Relaxed structures: Fm-3m Mg2Si(110) on Pm-3m CsHgF3(110)

1 cell of Mg2Si(110) on 1 of CsHgF3(110), with [1-10] along [001]; the film is strained by +2.3% and +2.3% in the plane and −0.9% along its normal. The learned potential PET-MAD placed the film on the substrate, for up to three pairs of terminations. DFT then relaxed up to 6 Å on each side of the interface, with the rest of the substrate held and the rest of the film rigid, and the same atoms of each slab alone.

The interface (7 Cs, 21 F, 7 Hg, 20 Mg and 10 Si atoms), relaxed in r2SCAN+rVV10:
65
Lattice="4.5725 0 0 0 6.4665 0 0 0 57.6" pbc="T T F"
F 2.284 4.933 6.668
Hg 2.288 3.244 7.891
F 0.002 2.889 7.981
Cs 4.571 6.312 7.954
F 2.287 1.606 9.302
F 2.282 4.86 9.686
F 0.004 0.113 11.142
Hg 2.289 0.057 11.147
Cs 0.002 3.266 11.139
F 2.286 1.617 12.757
F 2.286 4.85 12.757
Cs 0 0 14.374
F 0 3.233 14.374
Hg 2.286 3.233 14.374
F 2.286 1.617 15.99
F 2.286 4.85 15.99
F 0 0 17.607
Hg 2.286 0 17.607
Cs 0 3.233 17.607
F 2.286 1.617 19.223
F 2.286 4.85 19.223
Cs 0 0 20.84
F 0 3.233 20.84
Hg 2.286 3.233 20.84
F 2.286 1.617 22.457
F 2.286 4.85 22.457
Cs 0.004 3.35 23.999
Hg 2.292 0.097 24.066
F 0.006 0.33 24.09
F 2.296 4.918 25.477
F 2.302 1.538 26.644
Cs 0.012 6.018 27.012
Hg 2.312 2.151 28.7
F 0.031 3.624 28.663
F 0.037 6.041 29.931
Mg 0.035 4.191 30.475
Si 2.322 2.544 31.089
Mg 0.035 1.011 31.156
Mg 2.321 4.276 33.14
Mg 2.321 0.872 33.264
Si 0.035 5.79 33.271
Mg 0.035 0.977 35.43
Si 2.322 2.599 35.401
Mg 0.036 4.199 35.42
Mg 2.322 4.215 37.649
Si 0.036 5.824 37.65
Mg 2.321 0.966 37.65
Mg 0.036 0.982 39.863
Si 2.322 2.59 39.864
Mg 0.035 4.199 39.864
Mg 2.321 0.966 42.078
Mg 2.322 4.215 42.077
Si 0.036 5.824 42.077
Mg 0.036 0.982 44.291
Si 2.322 2.59 44.291
Mg 0.035 4.199 44.292
Mg 2.321 0.966 46.505
Mg 2.322 4.215 46.505
Si 0.036 5.824 46.505
Mg 0.037 0.959 48.731
Mg 0.036 4.223 48.732
Si 2.322 2.591 48.764
Mg 2.322 0.809 50.812
Mg 2.322 4.362 50.818
Si 0.035 5.824 50.932

The strained slab of Fm-3m Mg2Si(110) alone (20 Mg and 10 Si atoms), relaxed in r2SCAN+rVV10:
30
Lattice="4.5725 0 0 0 6.4665 0 0 0 33.6" pbc="T T F"
Si 2.327 2.587 6.85
Mg 0.04 1.125 6.97
Mg 0.041 4.038 6.974
Si 0.04 5.819 9.019
Mg 2.326 0.988 9.055
Mg 2.327 4.185 9.057
Mg 0.039 0.992 11.267
Si 2.326 2.586 11.299
Mg 0.04 4.18 11.268
Mg 2.323 0.962 13.468
Mg 2.325 4.211 13.467
Si 0.038 5.819 13.468
Mg 0.038 0.978 15.681
Si 2.324 2.586 15.681
Mg 0.037 4.195 15.682
Mg 2.323 0.962 17.895
Mg 2.325 4.211 17.895
Si 0.038 5.819 17.895
Mg 0.038 0.978 20.109
Si 2.324 2.586 20.109
Mg 0.037 4.195 20.109
Mg 2.323 0.962 22.323
Mg 2.325 4.211 22.322
Si 0.038 5.819 22.323
Mg 0.039 0.955 24.548
Mg 0.038 4.219 24.549
Si 2.325 2.586 24.582
Mg 2.324 0.805 26.63
Mg 2.324 4.358 26.636
Si 0.037 5.82 26.75
